Relaxed surfaces of CaPbB2O6 (R-3)

Miller indices refer to the conventional cell with roughly a = 5.0 Å, c = 16.2 Å. A slab's termination, or an adsorbate's site, needn't be the most stable one. Unless it was free, the lattice is the bulk crystal's, which may come from another functional.

A (10-14) slab (8 B, 4 Ca, 24 O and 4 Pb atoms), relaxed in r2SCAN:
40
Lattice="4.9519 0 0 0 7.9276 0 0 0 25.7554" pbc="T T F"
O 0.874 3.696 7.635
O 4.388 7.59 7.705
B 0.028 0.684 8.285
O 1.444 0.779 8.28
O 3.669 4.469 8.367
Ca 2.528 6.591 8.399
B 0.098 4.458 8.476
Pb 2.474 2.647 8.565
O 4.324 1.671 9.067
O 0.731 5.301 9.371
O 1.857 2.857 10.607
O 3.221 6.793 10.633
Ca 4.913 1.708 11.376
B 2.488 3.813 11.376
O 3.864 3.831 11.387
Pb 0.014 5.704 11.376
O 1.106 7.583 11.394
B 2.48 7.585 11.483
O 1.764 4.66 12.171
O 3.116 0.539 12.324
O 4.312 6.037 13.431
O 0.712 1.916 13.584
B 4.948 6.919 14.273
Pb 2.462 0.872 14.38
O 3.564 2.744 14.369
B 4.94 2.763 14.379
Ca 2.515 4.868 14.379
O 1.37 6.921 14.362
O 0.619 3.719 15.148
O 4.207 7.711 15.123
O 1.745 1.275 16.385
O 3.104 4.905 16.689
Pb 0.002 3.929 17.19
B 2.378 2.118 17.28
O 3.759 2.107 17.388
Ca 4.9 7.913 17.357
O 1.032 5.797 17.475
B 2.448 5.892 17.471
O 1.602 2.88 18.121
O 3.04 6.913 18.051

A (01-12) slab (6 B, 3 Ca, 18 O and 3 Pb atoms), relaxed in r2SCAN:
30
Lattice="4.9519 0 0 0 6.1908 0 0 0 28.5018" pbc="T T F"
O 1.16 5.63 8.844
B 4.805 5.518 9.233
O 3.956 0.42 9.362
O 4.257 4.303 9.636
Pb 2.494 5.342 10.443
Ca 4.897 2.238 10.451
O 1.837 3.385 11.244
O 0.89 0.279 11.477
O 3.636 5.879 12.259
B 2.471 2.907 12.383
O 3.846 2.87 12.409
B 0.055 5.83 12.364
O 1.754 2.373 13.424
O 0.646 5.225 13.453
Ca 2.476 0.249 14.251
Pb 0 3.345 14.251
O 4.305 1.465 15.048
O 3.198 4.317 15.078
B 4.897 0.86 16.138
O 1.106 3.82 16.093
B 2.481 3.782 16.118
O 1.316 0.811 16.243
O 4.062 0.22 17.024
O 3.115 3.305 17.258
Pb 2.458 1.348 18.059
Ca 0.055 4.452 18.051
O 0.695 2.386 18.865
O 0.996 0.079 19.14
B 0.147 1.171 19.268
O 3.792 1.059 19.658

A (10-17) slab (20 B, 10 Ca, 60 O and 10 Pb atoms), relaxed in r2SCAN:
100
Lattice="9.9039 0 0 -2.476 11.4141 0 0 0 25.3355" pbc="T T F"
O 0.911 8.335 7.588
O 5.772 8.297 7.565
O -1.373 8.934 7.664
Ca -2.159 10.994 7.869
B -0.025 9.218 7.987
O 3.685 9.292 8.191
B 5.043 9.297 8.164
O -0.558 4.528 8.529
O 4.23 4.542 8.489
O 0.133 10.498 8.498
Pb 7.347 7.447 8.689
Pb 2.52 7.619 8.725
O 5.726 10.406 8.688
B 4.891 5.591 8.912
O 6.316 5.604 8.859
B 0.013 5.651 8.921
O 1.42 5.779 8.957
O 0.83 0.925 9.536
O -0.7 6.744 9.483
O 4.316 6.725 9.532
O 5.715 0.752 9.594
Ca 2.474 3.794 9.602
Ca 7.528 3.767 9.609
O 8.563 1.74 10.076
O 3.617 1.76 10.094
B 0.023 1.839 10.193
B 5.002 1.766 10.162
Pb 0.087 11.349 10.521
Pb 4.928 11.337 10.539
O 1.827 8.42 10.584
O 6.79 8.36 10.564
O 5.638 2.849 10.739
O 0.634 2.89 10.82
O -1.1 9.543 10.943
B 7.431 9.502 11.006
B 2.497 9.507 11.09
O 3.867 9.515 11.164
O 6.713 10.542 11.535
Ca -0.062 7.487 11.633
O 1.772 10.554 11.608
O 3.198 4.572 11.685
O 8.167 4.556 11.693
Ca 4.921 7.478 11.704
O 1.093 5.531 12.244
O 6.045 5.502 12.206
B 7.417 5.546 12.291
B 2.468 5.557 12.318
O 1.846 0.764 12.422
O 6.819 0.751 12.485
Pb 4.953 3.671 12.619
Pb -0.001 3.713 12.716
O 3.106 6.62 12.913
O 8.037 6.633 12.851
B 2.484 1.827 13.017
B 7.438 1.838 13.045
O 3.859 1.853 13.091
O 8.811 1.882 13.13
O 6.689 2.828 13.642
Ca -2.445 11.32 13.632
O 1.754 2.812 13.651
O 0.704 8.244 13.728
Ca 2.538 11.311 13.702
O 5.667 8.256 13.801
O -1.391 9.283 14.172
B -0.021 9.291 14.245
B 4.949 9.297 14.33
O 3.576 9.255 14.393
O 4.318 4.494 14.516
O -0.686 4.535 14.596
Pb 2.389 7.45 14.815
Pb 7.452 7.462 14.796
O 0.649 10.378 14.751
O 5.589 10.438 14.772
B 4.929 5.545 15.143
B -0.05 5.618 15.173
O 1.335 5.624 15.242
O 6.292 5.644 15.26
Ca 2.478 3.59 15.733
Ca 7.328 3.617 15.726
O -0.763 6.632 15.741
O 0.636 0.659 15.803
O 4.122 6.459 15.8
O 5.652 0.64 15.853
O 3.532 1.605 16.378
B 4.939 1.733 16.414
B 0.061 1.793 16.423
O 8.539 1.78 16.476
O 6.654 8.392 16.647
Pb -0.044 11.179 16.61
Pb 5.033 11.351 16.646
O 0.722 2.842 16.846
O 5.509 2.856 16.807
O 2.343 8.3 16.838
O -1.21 9.506 17.145
B 7.336 9.501 17.172
B 2.501 9.58 17.349
Ca 4.635 7.804 17.466
O 3.849 9.864 17.672
O 1.565 10.463 17.748
O 6.608 10.501 17.771
